Relaxed structures: Fm-3m Cu(100) on I-42d MgGeP2(001)

5 cells of Cu(100) on 1 of MgGeP2(001), with [031] along [100]; the film is strained by +1.8% and +1.8% in the plane and −2.7% along its normal. The learned potential PET-MAD placed the film on the substrate, for up to three pairs of terminations. DFT then relaxed up to 6 Å on each side of the interface, with the rest of the substrate held and the rest of the film rigid, and the same atoms of each slab alone.

The interface (35 Cu, 7 Ge, 7 Mg and 14 P atoms), relaxed in r2SCAN+rVV10:
63
Lattice="5.7457 0 0 0 5.7457 0 0 0 43.2" pbc="T T F"
P 1.785 5.027 6.704
Mg 2.581 3.058 7.994
Ge 0.434 5.415 8.347
P 4.481 4.212 9.382
P 1.267 1.479 9.486
Mg 2.942 0.008 10.731
Ge 5.731 2.866 10.845
P 4.308 1.596 12.144
P 1.465 4.161 12.095
Mg 0 0 13.445
Ge 2.873 2.873 13.445
P 1.61 1.436 14.768
P 4.136 4.309 14.768
Ge 2.873 0 16.092
Mg 0 2.873 16.092
P 4.309 1.263 17.415
P 1.436 4.483 17.415
Ge 0 0 18.739
Mg 2.873 2.873 18.739
P 1.276 1.441 20.024
P 4.494 4.306 20.094
Mg 2.812 0.001 21.377
Ge 0.046 2.846 21.388
P 4.266 1.627 22.651
P 1.393 4.174 22.769
Ge 3.1 3.113 24.043
Mg 5.412 5.589 24.032
P 1.803 1.118 24.928
Cu 4.532 3.916 26.121
Cu 3.483 0.422 26.258
Cu 5.731 1.626 26.251
Cu 2.292 2.82 26.334
Cu 1.116 5.056 26.292
Cu 1.732 1.048 28.017
Cu 4.042 2.19 27.985
Cu 0.526 3.363 27.963
Cu 2.859 4.484 28.023
Cu 5.135 5.624 27.97
Cu 3.443 0.468 29.725
Cu 5.743 1.62 29.714
Cu 2.282 2.769 29.715
Cu 4.586 3.911 29.733
Cu 1.125 5.071 29.72
Cu 1.712 1.044 31.454
Cu 4.011 2.193 31.454
Cu 0.563 3.342 31.454
Cu 2.861 4.492 31.454
Cu 5.16 5.641 31.454
Cu 3.436 0.47 33.159
Cu 5.734 1.619 33.159
Cu 2.287 2.769 33.159
Cu 4.585 3.918 33.159
Cu 1.137 5.067 33.159
Cu 1.71 1.044 34.895
Cu 4.008 2.193 34.895
Cu 0.561 3.342 34.895
Cu 2.859 4.491 34.895
Cu 5.158 5.64 34.895
Cu 3.433 0.469 36.567
Cu 5.731 1.618 36.567
Cu 2.284 2.767 36.567
Cu 4.582 3.917 36.567
Cu 1.135 5.066 36.567

The slab of I-42d MgGeP2(001) alone (7 Ge, 7 Mg and 14 P atoms), relaxed in r2SCAN+rVV10:
28
Lattice="5.7457 0 0 0 5.7457 0 0 0 32" pbc="T T F"
P 1.785 5.027 6.613
Mg 2.581 3.058 7.904
Ge 0.434 5.415 8.256
P 4.481 4.212 9.292
P 1.267 1.479 9.396
Mg 2.942 0.008 10.64
Ge 5.731 2.866 10.754
P 1.465 4.161 12.005
P 4.308 1.596 12.054
Mg 0 0 13.354
Ge 2.873 2.873 13.354
P 1.61 1.436 14.678
P 4.136 4.309 14.678
Ge 2.873 0 16.002
Mg 0 2.873 16.002
P 4.309 1.263 17.325
P 1.436 4.483 17.325
Ge 0 0 18.648
Mg 2.873 2.873 18.648
P 1.298 1.41 19.997
P 4.461 4.318 19.958
Ge 0.001 2.894 21.246
Mg 2.857 5.673 21.402
P 4.36 1.605 22.583
P 1.327 4.116 22.743
Ge 2.56 2.415 23.748
Mg 0.104 0.268 24.134
P 2.223 0.922 25.262

The strained slab of Fm-3m Cu(100) alone (35 Cu atoms), relaxed in r2SCAN+rVV10:
35
Lattice="5.7457 0 0 0 5.7457 0 0 0 24" pbc="T T F"
Cu 3.444 0.475 6.857
Cu 5.743 1.623 6.857
Cu 2.296 2.773 6.857
Cu 4.593 3.921 6.857
Cu 1.147 5.071 6.857
Cu 1.721 1.049 8.536
Cu 4.02 2.198 8.536
Cu 0.572 3.347 8.536
Cu 2.87 4.497 8.536
Cu 5.168 5.645 8.536
Cu 3.445 0.474 10.272
Cu 5.743 1.623 10.272
Cu 2.296 2.773 10.272
Cu 4.594 3.922 10.272
Cu 1.147 5.071 10.272
Cu 1.722 1.049 12.002
Cu 4.02 2.198 12.002
Cu 0.573 3.347 12.002
Cu 2.871 4.496 12.002
Cu 5.169 5.645 12.002
Cu 3.445 0.475 13.706
Cu 5.743 1.624 13.706
Cu 2.296 2.773 13.706
Cu 4.594 3.922 13.706
Cu 1.147 5.071 13.706
Cu 1.72 1.048 15.443
Cu 4.018 2.197 15.443
Cu 0.57 3.346 15.443
Cu 2.869 4.495 15.443
Cu 5.167 5.644 15.443
Cu 3.442 0.473 17.115
Cu 5.741 1.623 17.115
Cu 2.293 2.772 17.115
Cu 4.592 3.921 17.115
Cu 1.144 5.07 17.115
